Relaxed surfaces of HgCd5Te6 (P31m)

Miller indices refer to the conventional cell with roughly a = 8.0 Å, c = 7.5 Å. A slab's termination, or an adsorbate's site, needn't be the most stable one. Unless it was free, the lattice is the bulk crystal's, which may come from another functional.

A (10-10) slab (10 Cd, 2 Hg and 12 Te atoms), relaxed in r2SCAN+rVV10 with the first 8 atoms held:
24
Lattice="7.5577 0 0 0 7.9705 0 0 0 25.8845" pbc="T T F"
Cd 3.779 1.326 11.792
Te 6.605 1.324 11.792
Hg 0.01 3.985 11.792
Te 2.84 3.985 11.792
Cd 0.003 0 14.093
Te 2.827 0 14.093
Cd 3.779 5.315 14.095
Te 6.605 5.316 14.097
Te 6.686 1.197 6.994
Te 2.903 4.128 6.995
Cd 4.116 1.787 7.788
Cd 0.335 3.538 7.799
Cd 7.523 0.068 9.415
Cd 3.739 5.258 9.415
Te 6.597 5.339 9.501
Te 2.821 7.96 9.498
Te 6.614 1.333 16.391
Te 2.82 3.972 16.385
Cd 3.762 1.276 16.45
Cd 7.52 4.034 16.46
Cd 4.114 5.772 18.085
Hg 0.36 7.488 18.122
Te 2.922 0.153 18.88
Te 6.679 5.161 18.888

A (10-10) slab (10 Cd, 2 Hg and 12 Te atoms), relaxed in r2SCAN+rVV10:
24
Lattice="7.5577 0 0 0 7.9705 0 0 0 25.8921" pbc="T T F"
Te 6.609 5.194 6.946
Te 2.834 0.117 6.971
Cd 4.041 5.752 7.8
Cd 0.266 7.525 7.805
Hg 7.475 4.073 9.34
Cd 3.703 1.272 9.365
Te 6.553 1.346 9.529
Te 2.779 3.966 9.532
Te 6.545 5.305 11.746
Te 2.767 7.969 11.736
Cd 7.489 0.004 11.847
Cd 3.708 5.299 11.856
Cd 3.708 1.314 14.036
Cd 7.489 3.989 14.045
Te 6.545 1.319 14.146
Te 2.767 3.983 14.156
Te 6.553 5.331 16.363
Te 2.779 7.951 16.36
Cd 3.703 5.258 16.527
Hg 7.475 0.088 16.552
Cd 4.041 1.766 18.092
Cd 0.266 3.54 18.087
Te 6.609 1.209 18.946
Te 2.834 4.102 18.921

A (11-20) slab (15 Cd, 3 Hg and 18 Te atoms), relaxed in r2SCAN+rVV10 with the first 12 atoms held:
36
Lattice="7.5577 0 0 0 13.8053 0 0 0 23.6812" pbc="T T F"
Cd 3.779 0 11.18
Te 6.605 0 11.182
Cd 3.779 4.6 11.176
Te 6.605 4.598 11.175
Cd 3.779 9.206 11.176
Te 6.605 9.207 11.175
Cd 0.003 2.301 12.506
Te 2.827 2.301 12.506
Hg 0.01 6.903 12.506
Te 2.84 6.903 12.506
Cd 0.003 11.504 12.506
Te 2.827 11.504 12.506
Te 6.824 2.326 6.957
Te 6.831 6.903 6.971
Te 6.824 11.48 6.957
Cd 4.276 2.27 7.898
Cd 4.287 6.903 7.903
Cd 4.276 11.536 7.898
Hg 7.313 0 8.427
Te 2.803 0 8.522
Te 2.839 4.596 8.504
Cd 7.474 4.613 8.473
Te 2.839 9.21 8.504
Cd 7.474 9.193 8.473
Cd 3.684 2.314 15.213
Te 6.609 2.292 15.171
Cd 3.672 6.903 15.225
Te 6.601 6.903 15.18
Cd 3.684 11.491 15.213
Te 6.609 11.514 15.171
Hg 0.546 0 15.796
Cd 0.5 4.597 15.776
Cd 0.5 9.208 15.776
Te 3.079 0 16.705
Te 3.042 4.601 16.711
Te 3.042 9.204 16.711

A (21-30) slab (20 Cd, 4 Hg and 24 Te atoms), relaxed in r2SCAN+rVV10 with the first 20 atoms held:
48
Lattice="7.5577 0 0 0 21.088 0 0 0 24.8173" pbc="T T F"
Cd 3.779 0.503 10.672
Te 6.605 0.503 10.674
Hg 0.01 7.531 10.67
Te 2.84 7.531 10.67
Cd 0.003 3.013 11.54
Te 2.827 3.013 11.54
Cd 3.779 17.073 11.538
Te 6.605 17.075 11.537
Te 6.605 12.548 12.408
Cd 3.779 12.55 12.409
Cd 0.003 19.582 12.409
Te 2.827 19.582 12.409
Cd 3.779 8.034 13.281
Te 6.605 8.034 13.283
Hg 0.01 15.063 13.279
Te 2.84 15.063 13.279
Cd 3.779 3.516 14.147
Te 6.605 3.518 14.146
Cd 0.003 10.544 14.149
Te 2.827 10.544 14.149
Te 6.73 18.433 7.035
Te 6.805 13.941 7.829
Te 2.955 0.195 7.998
Cd 4.184 18.826 7.979
Hg 0.409 20.393 8.488
Te 6.845 9.455 8.732
Cd 4.27 14.192 8.748
Cd 7.453 16.437 8.901
Te 2.813 16.561 8.922
Te 6.846 4.975 9.637
Cd 4.3 9.673 9.631
Te 2.827 12.042 9.789
Cd 7.455 11.997 9.752
Cd 4.283 5.149 10.488
Cd 0.494 5.896 14.332
Te 6.591 20.097 15.02
Cd 3.665 20.14 15.066
Hg 0.533 1.364 15.196
Te 3.056 6.068 15.174
Te 6.588 15.578 15.902
Cd 3.668 15.692 15.93
Te 3.062 1.598 16.089
Cd 0.48 17.952 16.069
Cd 4.179 11.735 16.307
Te 6.733 10.866 16.822
Cd 0.416 13.316 16.841
Te 3.017 18.196 16.984
Te 2.962 13.694 17.789

A (2-1-13) slab (50 Cd, 10 Hg and 60 Te atoms), relaxed in r2SCAN+rVV10 with the first 48 atoms held:
120
Lattice="15.7387 0 0 3.6292 24.8135 0 0 0 25.0332" pbc="T T F"
Cd 7.667 1.182 11.449
Cd 5.649 5.317 11.449
Cd 17.351 13.588 11.449
Cd 15.333 17.724 11.449
Hg 3.634 9.454 11.455
Hg 13.318 21.861 11.455
Te 13.06 1.253 11.706
Te 11.048 5.392 11.717
Te 9.023 9.524 11.706
Te 7.005 13.66 11.706
Te 4.993 17.798 11.717
Te 18.707 21.931 11.706
Cd 13.518 4.035 11.8
Cd 11.498 8.174 11.8
Cd 9.478 12.306 11.802
Cd 7.464 16.441 11.8
Cd 5.444 20.581 11.8
Cd 19.162 24.713 11.802
Te 3.172 4.112 12.059
Te 16.889 8.242 12.063
Te 14.877 12.377 12.059
Te 12.856 16.519 12.059
Te 10.834 20.649 12.063
Te 8.823 24.783 12.059
Hg 3.634 1.774 13.584
Cd 1.613 5.908 13.578
Cd 15.333 10.043 13.578
Hg 13.318 14.18 13.584
Cd 11.297 18.314 13.578
Cd 9.278 22.45 13.578
Te 9.023 1.843 13.836
Te 7.005 5.979 13.836
Te 4.993 10.117 13.847
Te 2.969 14.25 13.836
Te 16.689 18.386 13.836
Te 14.677 22.524 13.847
Cd 11.498 0.493 13.929
Cd 9.478 4.626 13.931
Cd 7.464 8.761 13.929
Cd 5.444 12.9 13.929
Cd 3.424 17.032 13.931
Cd 17.148 21.167 13.929
Te 1.15 0.561 14.192
Te 14.877 4.696 14.189
Te 12.856 8.838 14.189
Te 10.834 12.968 14.192
Te 8.823 17.103 14.189
Te 6.801 21.245 14.189
Te 5.284 0.057 7.322
Te 3.277 4.125 7.312
Te 1.238 8.297 7.312
Te 14.963 12.441 7.308
Te 12.973 16.566 7.317
Te 10.904 20.678 7.3
Te 9.35 7.237 7.531
Te 5.394 15.326 7.527
Te 10.981 2.746 7.622
Te 6.974 11.082 7.615
Te 2.867 19.371 7.621
Te 17.077 23.7 7.584
Cd 5.448 2.671 8.222
Cd 3.32 6.726 8.214
Cd 17.101 10.923 8.153
Cd 13.065 19.196 8.155
Cd 10.981 23.276 8.216
Cd 13.254 3.845 8.338
Cd 15.069 15.031 8.277
Cd 5.135 20.48 8.338
Hg 9.222 12.177 8.381
Hg 9.751 4.982 8.897
Hg 3.863 17.024 8.9
Cd 11.826 0.418 9.085
Cd 7.769 8.754 9.107
Cd 5.639 13.15 9.105
Cd 17.303 21.479 9.082
Te 1.112 0.541 9.418
Te 12.822 8.816 9.42
Te 8.784 17.088 9.42
Cd 1.92 3.174 9.575
Cd 15.393 7.822 9.585
Cd 13.625 11.45 9.561
Cd 11.361 16.115 9.566
Cd 9.573 19.73 9.584
Cd 7.32 24.384 9.58
Te 15.273 4.884 9.731
Te 7.19 21.447 9.731
Te 11.256 13.178 9.762
Te 7.327 3.581 10.028
Te 5.236 7.672 10
Te 3.231 11.822 10.003
Te 16.997 15.97 10.023
Te 14.932 20.091 10.005
Te 12.898 24.214 10.001
Cd 14.657 2.038 14.892
Cd 4.569 22.706 14.89
Cd 10.648 10.324 14.952
Cd 8.636 14.449 14.953
Hg 12.725 6.219 15.059
Hg 6.679 18.612 15.061
Cd 6.936 0.823 15.346
Cd 4.891 4.94 15.347
Cd 2.896 9.098 15.341
Cd 16.594 13.213 15.348
Cd 14.597 17.378 15.346
Cd 12.567 21.491 15.349
Te 2.724 6.456 16.129
Te 16.443 10.578 16.139
Te 14.426 14.729 16.141
Te 12.402 18.853 16.139
Te 10.39 22.994 16.129
Te 4.741 2.305 16.154
Te 12.518 1.355 16.516
Te 10.813 4.867 16.516
Cd 9.493 7.157 16.494
Te 8.489 9.599 16.513
Te 6.736 13.192 16.513
Cd 5.431 15.488 16.495
Te 4.435 17.935 16.516
Te 18.455 21.442 16.516
Hg 17.248 23.779 16.601
